Relaxed point defects in ThPbF6 (P21/m)

Each is one defect in a periodic cell, named by the atoms that it adds and removes. Nearby atoms may have rearranged, and its site needn't be the most stable one. Unless it was free, the lattice is the bulk crystal's, which may come from another functional.

O in place of one F atom (F47OPb8Th8, charge +1), loosely relaxed in r2SCAN+rVV10:
64
Lattice="-7.3522 0 7.3327 -7.3722 0 -7.3322 0.01 -8.2345 7.3325" pbc="T T T"
Pb -9.354 -1.073 -3.083
F -4.353 -0.982 -3.066
F -6.833 -1.098 -2.494
F -6.823 -4.8 -2.42
F -4.867 -3.006 -1.719
F -9.098 -3.126 -1.597
Th -5.548 -1.004 -0.654
Th -5.475 -4.97 -0.605
Th -12.836 -1.205 -0.604
F -10.503 -1.123 -0.576
F -3.188 -0.973 -0.611
F -6.724 -3.06 0.005
F -8.009 -1.024 -0.03
F -7.968 -5.215 0.061
F -11.584 -3.129 0.695
Th -9.21 -3.106 0.681
F -4.224 -3.044 0.696
F -5.597 -5.143 1.661
F -12.959 -1.031 1.661
F -5.688 -1.023 1.653
F -9.772 -5.134 1.755
F -9.666 -1.059 1.768
F -2.406 -1.044 1.757
F -7.685 -7.203 2.095
F -7.854 -3.149 2.475
F -0.491 -3.022 2.47
F -10.242 -7.207 2.995
Pb -5.333 -7.204 3.123
F -10.341 -3.106 3.12
F -2.978 -3.072 3.12
Pb -12.758 -3.069 3.166
Pb -5.396 -3.106 3.166
Pb -9.345 -5.108 4.247
Pb -1.954 -5.134 4.241
Pb -9.315 -1.046 4.24
F -4.345 -5.192 4.268
F -11.722 -5.296 4.448
F -4.359 -0.876 4.448
F -6.826 -5.084 4.84
F -6.811 -1.377 4.914
F -12.947 -7.205 5.555
F -5.005 -7.206 5.611
F -4.858 -3.167 5.611
F -9.183 -7.205 5.719
F -1.783 -7.208 5.675
F -9.087 -3.054 5.734
O -13.912 -7.204 6.699
Th -5.538 -5.171 6.677
F -3.179 -5.209 6.719
F -10.495 -5.056 6.754
F -6.741 -7.203 7.328
F -8 -5.149 7.304
F -6.712 -3.115 7.335
F -7.957 -0.962 7.393
F -11.557 -7.204 7.768
Th -9.198 -7.205 8.009
F -4.303 -7.205 8.024
Th -1.958 -7.206 7.963
Th -9.201 -3.07 8.012
F -5.675 -5.149 8.984
F -9.656 -5.116 9.102
F -7.81 -7.203 9.819
F -10.332 -7.207 10.265
Pb -5.351 -7.205 10.282

O in place of one F atom (F47OPb8Th8, atomic moments summing to 0.8 μB), loosely relaxed in r2SCAN+rVV10:
64
Lattice="-7.3522 0 7.3327 -7.3722 0 -7.3322 0.01 -8.2345 7.3325" pbc="T T T"
Pb -9.356 -1.037 -3.116
F -4.37 -1.006 -3.072
F -6.843 -4.814 -2.491
F -6.834 -1.102 -2.461
F -4.894 -3.055 -1.711
F -9.102 -3.088 -1.638
F -3.152 -0.956 -0.673
Th -5.537 -5.105 -0.645
Th -12.899 -1.07 -0.643
F -10.541 -1.112 -0.6
Th -5.509 -1.031 -0.632
F -8.023 -5.1 -0.063
F -6.701 -3.069 -0.005
F -8.017 -1.022 -0.014
O -6.71 -7.205 0.144
Th -9.223 -3.082 0.643
F -11.555 -3.181 0.674
F -4.193 -2.992 0.674
F -5.603 -5.119 1.637
F -12.971 -1.058 1.639
F -5.686 -1.027 1.65
F -9.707 -5.152 1.717
F -2.345 -1.026 1.718
F -9.706 -1.044 1.754
F -7.796 -7.203 2.367
F -7.881 -3.108 2.456
F -0.518 -3.07 2.455
F -10.28 -7.206 3.047
Pb -5.325 -7.205 3.106
F -10.349 -3.117 3.092
F -2.987 -3.061 3.091
Pb -12.77 -3.093 3.172
Pb -5.407 -3.085 3.17
Pb -9.348 -5.14 4.216
Pb -1.961 -5.109 4.226
Pb -9.323 -1.067 4.227
F -4.36 -5.17 4.261
F -11.727 -5.243 4.376
F -4.364 -0.932 4.378
F -6.832 -1.354 4.842
F -6.825 -5.072 4.87
F -12.929 -7.204 5.537
F -5.028 -7.205 5.588
F -4.883 -3.118 5.62
F -9.137 -7.205 5.723
F -1.565 -7.206 5.661
F -9.094 -3.089 5.694
F -3.142 -5.22 6.661
F -10.534 -5.068 6.736
Th -5.5 -5.143 6.699
F -6.71 -7.205 7.35
F -8.007 -5.153 7.317
F -6.69 -3.107 7.326
F -8.015 -1.076 7.27
F -11.506 -7.209 7.824
Th -1.831 -7.206 7.94
Th -9.164 -7.204 8.004
F -4.212 -7.207 7.977
Th -9.212 -3.095 7.974
F -5.675 -5.15 8.981
F -9.695 -5.132 9.088
F -7.829 -7.206 9.832
F -10.314 -7.205 10.313
Pb -5.325 -7.205 10.371
